Relaxed structures: Cmc21 Mg2PN3(100) on P212121 BaSiO3(001)

1 cell of Mg2PN3(100) on 1 of BaSiO3(001), with [001] along [100]; the film is strained by −1.1% and −2.5% in the plane and +1.2% along its normal. The learned potential PET-MAD placed the film on the substrate, for up to three pairs of terminations. DFT then relaxed up to 6 Å on each side of the interface, with the rest of the substrate held and the rest of the film rigid, and the same atoms of each slab alone.

The interface (6 Ba, 16 Mg, 24 N, 18 O, 8 P and 6 Si atoms), relaxed in r2SCAN+rVV10:
78
Lattice="4.5694 0 0 0 5.5765 0 0 0 50.4" pbc="T T F"
O 3.473 2.272 6.973
Ba 1.258 3.793 7.263
O 3.467 5.154 7.76
Si 3.771 1.128 8.03
O 0.84 1.173 8.41
O 3.126 1.515 9.539
Si 1.502 1.656 9.858
O 1.205 3.227 10.047
Ba 3.545 4.535 10.713
O 1.159 0.664 11.063
O 3.412 3.43 13.097
Ba 1.054 1.756 13.42
O 3.398 0.448 14.008
Si 3.098 4.471 14.271
O 1.476 4.358 14.64
O 3.761 4.007 15.729
Si 0.814 3.893 16.098
O 1.114 2.341 16.361
Ba 3.339 1.032 16.949
O 1.127 4.935 17.272
O 3.496 2.1 19.329
Ba 1.266 3.783 19.629
O 3.494 5.083 20.254
Si 3.814 1.057 20.496
O 0.871 1.138 20.847
O 3.159 1.516 21.965
Si 1.525 1.656 22.292
O 1.224 3.217 22.442
Ba 3.569 4.524 23.137
O 1.205 0.592 23.448
Mg 1.331 0.611 25.428
N 3.445 0.342 25.679
Mg 3.651 2.328 25.865
N 1.168 2.624 25.852
N 0.854 5.007 27.144
P 3.773 5.263 27.123
P 1.474 3.463 27.198
N 3.129 3.734 27.229
N 3.446 0.539 28.477
N 1.146 2.737 28.611
Mg 1.316 0.688 28.743
Mg 3.611 2.566 28.857
Mg 1.324 3.516 30.497
Mg 3.603 5.399 30.461
N 3.44 3.372 30.721
N 1.153 5.545 30.722
P 1.473 0.757 32.095
N 3.118 1.046 32.095
N 0.835 2.295 32.097
P 3.757 2.584 32.096
N 3.438 3.375 33.467
N 1.155 5.542 33.467
Mg 1.332 3.511 33.708
Mg 3.617 5.406 33.706
Mg 1.332 0.722 35.391
Mg 3.616 2.618 35.393
N 3.44 0.584 35.63
N 1.153 2.757 35.631
P 1.473 3.546 37.004
N 3.118 3.835 37.004
N 0.835 5.083 37.006
P 3.757 5.372 37.005
N 3.438 0.587 38.376
N 1.155 2.754 38.376
Mg 1.332 0.723 38.617
Mg 3.617 2.618 38.615
Mg 1.329 3.512 40.294
Mg 3.613 5.405 40.296
N 3.443 3.366 40.536
N 1.157 5.552 40.536
P 1.481 0.744 41.932
N 3.129 1.054 41.905
N 0.845 2.289 41.906
P 3.766 2.599 41.933
N 3.466 3.373 43.319
N 1.182 5.547 43.32
Mg 1.363 3.531 43.442
Mg 3.648 5.391 43.442

The strained slab of Cmc21 Mg2PN3(100) alone (16 Mg, 24 N and 8 P atoms), relaxed in r2SCAN+rVV10:
48
Lattice="4.5694 0 0 0 5.5765 0 0 0 32" pbc="T T F"
Mg 1.366 0.748 7.105
Mg 3.65 2.606 7.105
N 3.468 0.583 7.216
N 1.184 2.771 7.217
P 1.482 3.544 8.61
N 3.131 3.844 8.639
N 0.846 5.087 8.639
P 3.767 5.386 8.61
N 3.442 0.58 10.003
N 1.158 2.774 10.003
Mg 1.325 0.733 10.254
Mg 3.61 2.621 10.253
Mg 1.325 3.523 11.932
Mg 3.61 5.407 11.932
N 3.443 3.379 12.173
N 1.156 5.551 12.174
P 1.476 0.764 13.547
N 3.122 1.053 13.546
N 0.838 2.302 13.548
P 3.76 2.59 13.547
N 3.441 3.382 14.919
N 1.158 5.548 14.919
Mg 1.336 3.518 15.159
Mg 3.62 5.412 15.157
Mg 1.335 0.728 16.842
Mg 3.62 2.625 16.845
N 3.443 0.59 17.082
N 1.156 2.763 17.083
P 1.476 3.552 18.456
N 3.122 3.841 18.455
N 0.838 5.09 18.457
P 3.76 5.378 18.456
N 3.441 0.594 19.828
N 1.158 2.76 19.828
Mg 1.336 0.73 20.068
Mg 3.62 2.624 20.066
Mg 1.332 3.519 21.745
Mg 3.616 5.411 21.748
N 3.446 3.372 21.987
N 1.16 5.558 21.988
P 1.484 0.751 23.383
N 3.133 1.06 23.357
N 0.849 2.295 23.357
P 3.769 2.605 23.384
N 3.47 3.38 24.771
N 1.185 5.554 24.771
Mg 1.367 3.538 24.893
Mg 3.651 5.398 24.893
